Relaxed surfaces of FeCuGe2Ni (P3m1)

Miller indices refer to the conventional cell with roughly a = 4.0 Å, c = 5.0 Å. A slab's termination, or an adsorbate's site, needn't be the most stable one. Unless it was free, the lattice is the bulk crystal's, which may come from another functional.

A (0001) slab (8 Cu, 8 Fe, 16 Ge and 8 Ni atoms), relaxed in r2SCAN with the first 16 atoms held:
40
Lattice="3.9108 0 0 0 13.6576 0 0 0 23.0836" pbc="T T F"
Fe 1.955 3.338 9.681
Fe 0 6.813 9.695
Fe 1.955 10.167 9.681
Fe 0 13.642 9.695
Ge 0 2.219 10.914
Ge 1.955 5.598 10.921
Ge 0 9.047 10.914
Ge 1.955 12.427 10.921
Cu 1.955 3.344 12.163
Cu 0 6.715 12.165
Cu 1.955 10.173 12.163
Cu 0 13.543 12.165
Ni 0 2.179 13.363
Ni 1.955 5.59 13.428
Ni 0 9.008 13.363
Ni 1.955 12.419 13.428
Cu 1.955 3.366 7.209
Cu 0 6.755 7.213
Cu 1.955 10.195 7.209
Cu 0 13.584 7.213
Ge 1.955 1.084 7.962
Ge 0 4.494 8.012
Ge 1.955 7.912 7.962
Ge 0 11.323 8.012
Ni 0 2.216 8.439
Ni 0 9.044 8.439
Ni 1.955 5.646 8.476
Ni 1.955 12.474 8.476
Ge 1.955 1.036 13.671
Ge 1.955 7.865 13.671
Ge 0 4.45 13.758
Ge 0 11.278 13.758
Fe 1.955 3.28 14.872
Fe 0 6.746 14.884
Fe 1.955 10.109 14.872
Fe 0 13.575 14.884
Ge 0 2.187 15.943
Ge 1.955 5.552 15.903
Ge 0 9.016 15.943
Ge 1.955 12.38 15.903

A (0001) slab (8 Cu, 8 Fe, 16 Ge and 8 Ni atoms), relaxed in r2SCAN with the first 20 atoms held:
40
Lattice="3.9108 0 0 0 13.6576 0 0 0 23.0836" pbc="T T F"
Cu 1.955 3.366 5.959
Cu 0 6.755 5.963
Cu 1.955 10.195 5.959
Cu 0 13.584 5.963
Ge 1.955 1.084 6.712
Ge 1.955 7.912 6.712
Ge 0 4.494 6.762
Ge 0 11.323 6.762
Ni 0 2.216 7.189
Ni 1.955 5.646 7.226
Ni 0 9.044 7.189
Ni 1.955 12.474 7.226
Fe 1.955 3.338 8.431
Fe 0 6.813 8.445
Fe 1.955 10.167 8.431
Fe 0 13.642 8.445
Ge 0 2.219 9.664
Ge 1.955 5.598 9.671
Ge 0 9.047 9.664
Ge 1.955 12.427 9.671
Cu 1.955 3.326 10.92
Cu 0 6.76 10.919
Cu 1.955 10.155 10.92
Cu 0 13.589 10.919
Ni 1.955 5.596 12.095
Ni 1.955 12.424 12.095
Ni 0 2.201 12.168
Ni 0 9.03 12.168
Ge 1.955 1.039 12.422
Ge 1.955 7.867 12.422
Ge 0 4.475 12.516
Ge 0 11.304 12.516
Fe 1.955 3.288 13.625
Fe 0 6.759 13.624
Fe 1.955 10.117 13.625
Fe 0 13.588 13.624
Ge 1.955 5.56 14.617
Ge 1.955 12.388 14.617
Ge 0 2.197 14.708
Ge 0 9.026 14.708

A (0001) slab (8 Cu, 8 Fe, 16 Ge and 8 Ni atoms), relaxed in r2SCAN with the first 20 atoms held:
40
Lattice="3.9108 0 0 0 13.6576 0 0 0 23.0836" pbc="T T F"
Ge 0 2.187 5.891
Ge 1.955 5.552 5.931
Ge 0 9.016 5.891
Ge 1.955 12.38 5.931
Fe 0 6.746 6.95
Fe 0 13.575 6.95
Fe 1.955 3.28 6.961
Fe 1.955 10.109 6.961
Ge 0 4.45 8.076
Ge 0 11.278 8.076
Ge 1.955 1.036 8.163
Ge 1.955 7.865 8.163
Ni 1.955 5.59 8.406
Ni 1.955 12.419 8.406
Ni 0 2.179 8.471
Ni 0 9.008 8.471
Cu 1.955 3.344 9.671
Cu 0 6.715 9.669
Cu 1.955 10.173 9.671
Cu 0 13.543 9.669
Ge 0 2.179 10.927
Ge 1.955 5.6 10.9
Ge 0 9.008 10.927
Ge 1.955 12.429 10.9
Fe 1.955 3.36 12.146
Fe 1.955 10.189 12.146
Fe 0 6.734 12.15
Fe 0 13.563 12.15
Ni 0 2.182 13.373
Ni 1.955 5.623 13.376
Ni 0 9.011 13.373
Ni 1.955 12.452 13.376
Ge 0 4.464 13.825
Ge 0 11.293 13.825
Ge 1.955 1.058 13.871
Ge 1.955 7.887 13.871
Cu 1.955 3.332 14.618
Cu 0 6.734 14.63
Cu 1.955 10.161 14.618
Cu 0 13.563 14.63

A (0001) slab with H added as an adsorbate (16 Cu, 16 Fe, 32 Ge, 1 H and 16 Ni atoms, net moment 0.4 μB), relaxed in r2SCAN with the first 40 atoms held:
81
Lattice="7.8217 0 0 0 13.6576 0 0 0 23.0836" pbc="T T F"
Ge 0 2.187 5.891
Ge 3.911 2.187 5.891
Ge 1.955 5.552 5.931
Ge 5.866 5.552 5.931
Ge 0 9.016 5.891
Ge 3.911 9.016 5.891
Ge 1.955 12.38 5.931
Ge 5.866 12.38 5.931
Fe 0 6.746 6.95
Fe 3.911 6.746 6.95
Fe 0 13.575 6.95
Fe 3.911 13.575 6.95
Fe 1.955 3.28 6.961
Fe 5.866 3.28 6.961
Fe 1.955 10.109 6.961
Fe 5.866 10.109 6.961
Ge 0 4.45 8.076
Ge 3.911 4.45 8.076
Ge 0 11.278 8.076
Ge 3.911 11.278 8.076
Ge 1.955 1.036 8.163
Ge 5.866 1.036 8.163
Ge 1.955 7.865 8.163
Ge 5.866 7.865 8.163
Ni 1.955 5.59 8.406
Ni 5.866 5.59 8.406
Ni 1.955 12.419 8.406
Ni 5.866 12.419 8.406
Ni 0 2.179 8.471
Ni 3.911 2.179 8.471
Ni 0 9.008 8.471
Ni 3.911 9.008 8.471
Cu 1.955 3.344 9.671
Cu 5.866 3.344 9.671
Cu 0 6.715 9.669
Cu 3.911 6.715 9.669
Cu 1.955 10.173 9.671
Cu 5.866 10.173 9.671
Cu 0 13.543 9.669
Cu 3.911 13.543 9.669
Ge 3.916 2.171 10.903
Ge 7.817 2.171 10.902
Ge 1.956 5.609 10.888
Ge 5.867 5.609 10.9
Ge 3.915 9.019 10.928
Ge 7.818 9.019 10.928
Ge 1.956 12.43 10.902
Ge 5.867 12.424 10.898
Fe 5.867 3.381 12.13
Fe 3.94 6.757 12.145
Fe 7.794 6.757 12.145
Fe 1.956 10.2 12.15
Fe 3.922 13.539 12.144
Fe 7.812 13.539 12.145
Fe 1.956 3.373 12.192
Fe 5.867 10.201 12.151
Ni 3.93 2.174 13.286
Ni 7.804 2.174 13.285
Ni 1.956 5.649 13.292
Ni 5.868 5.608 13.393
Ni 3.926 9.016 13.38
Ni 7.808 9.017 13.38
Ni 5.867 12.45 13.392
Ni 1.956 12.473 13.378
Ge 1.956 1.114 13.833
Ge 0.04 4.441 13.81
Ge 3.874 4.442 13.805
Ge 1.956 7.899 13.83
Ge 0.006 11.302 13.85
Ge 3.907 11.302 13.848
Ge 5.867 1.058 13.862
Ge 5.867 7.875 13.916
Cu 5.867 3.337 14.587
Cu 0.022 6.714 14.616
Cu 3.89 6.713 14.616
Cu 1.957 10.159 14.619
Cu 5.867 10.163 14.623
Cu 0.016 13.59 14.617
Cu 3.897 13.59 14.616
Cu 1.958 3.338 14.81
H 1.951 3.341 16.325

A (0001) slab (16 Cu, 16 Fe, 32 Ge and 16 Ni atoms), relaxed in r2SCAN with the first 40 atoms held:
80
Lattice="7.8217 0 0 0 13.6576 0 0 0 23.0836" pbc="T T F"
Ge 0 2.187 5.891
Ge 3.911 2.187 5.891
Ge 1.955 5.552 5.931
Ge 5.866 5.552 5.931
Ge 0 9.016 5.891
Ge 3.911 9.016 5.891
Ge 1.955 12.38 5.931
Ge 5.866 12.38 5.931
Fe 0 6.746 6.95
Fe 3.911 6.746 6.95
Fe 0 13.575 6.95
Fe 3.911 13.575 6.95
Fe 1.955 3.28 6.961
Fe 5.866 3.28 6.961
Fe 1.955 10.109 6.961
Fe 5.866 10.109 6.961
Ge 0 4.45 8.076
Ge 3.911 4.45 8.076
Ge 0 11.278 8.076
Ge 3.911 11.278 8.076
Ge 1.955 1.036 8.163
Ge 5.866 1.036 8.163
Ge 1.955 7.865 8.163
Ge 5.866 7.865 8.163
Ni 1.955 5.59 8.406
Ni 5.866 5.59 8.406
Ni 1.955 12.419 8.406
Ni 5.866 12.419 8.406
Ni 0 2.179 8.471
Ni 3.911 2.179 8.471
Ni 0 9.008 8.471
Ni 3.911 9.008 8.471
Cu 1.955 3.344 9.671
Cu 5.866 3.344 9.671
Cu 0 6.715 9.669
Cu 3.911 6.715 9.669
Cu 1.955 10.173 9.671
Cu 5.866 10.173 9.671
Cu 0 13.543 9.669
Cu 3.911 13.543 9.669
Ge 0.001 2.183 10.924
Ge 3.909 2.184 10.925
Ge 1.955 5.602 10.901
Ge 5.866 5.605 10.902
Ge 0 9.009 10.924
Ge 3.911 9.009 10.924
Ge 1.955 12.43 10.903
Ge 5.866 12.431 10.9
Fe 1.954 3.367 12.145
Fe 5.867 3.37 12.148
Fe 1.956 10.192 12.146
Fe 5.867 10.195 12.147
Fe 3.912 13.564 12.149
Fe 7.821 13.564 12.149
Fe 0.001 6.733 12.151
Fe 3.911 6.733 12.151
Ni 0 2.182 13.37
Ni 3.912 2.182 13.37
Ni 1.956 5.625 13.38
Ni 5.867 5.618 13.384
Ni 3.914 9.012 13.368
Ni 7.819 9.012 13.368
Ni 5.867 12.445 13.377
Ni 1.956 12.453 13.382
Ge 0.003 4.464 13.831
Ge 3.909 4.464 13.83
Ge 0.003 11.293 13.834
Ge 3.909 11.293 13.833
Ge 1.956 1.06 13.867
Ge 5.866 1.055 13.862
Ge 1.956 7.889 13.859
Ge 5.867 7.883 13.869
Cu 1.956 3.332 14.621
Cu 5.867 3.329 14.62
Cu 0.001 6.734 14.633
Cu 3.911 6.734 14.633
Cu 1.956 10.158 14.621
Cu 5.867 10.158 14.619
Cu 3.913 13.563 14.631
Cu 7.82 13.563 14.631
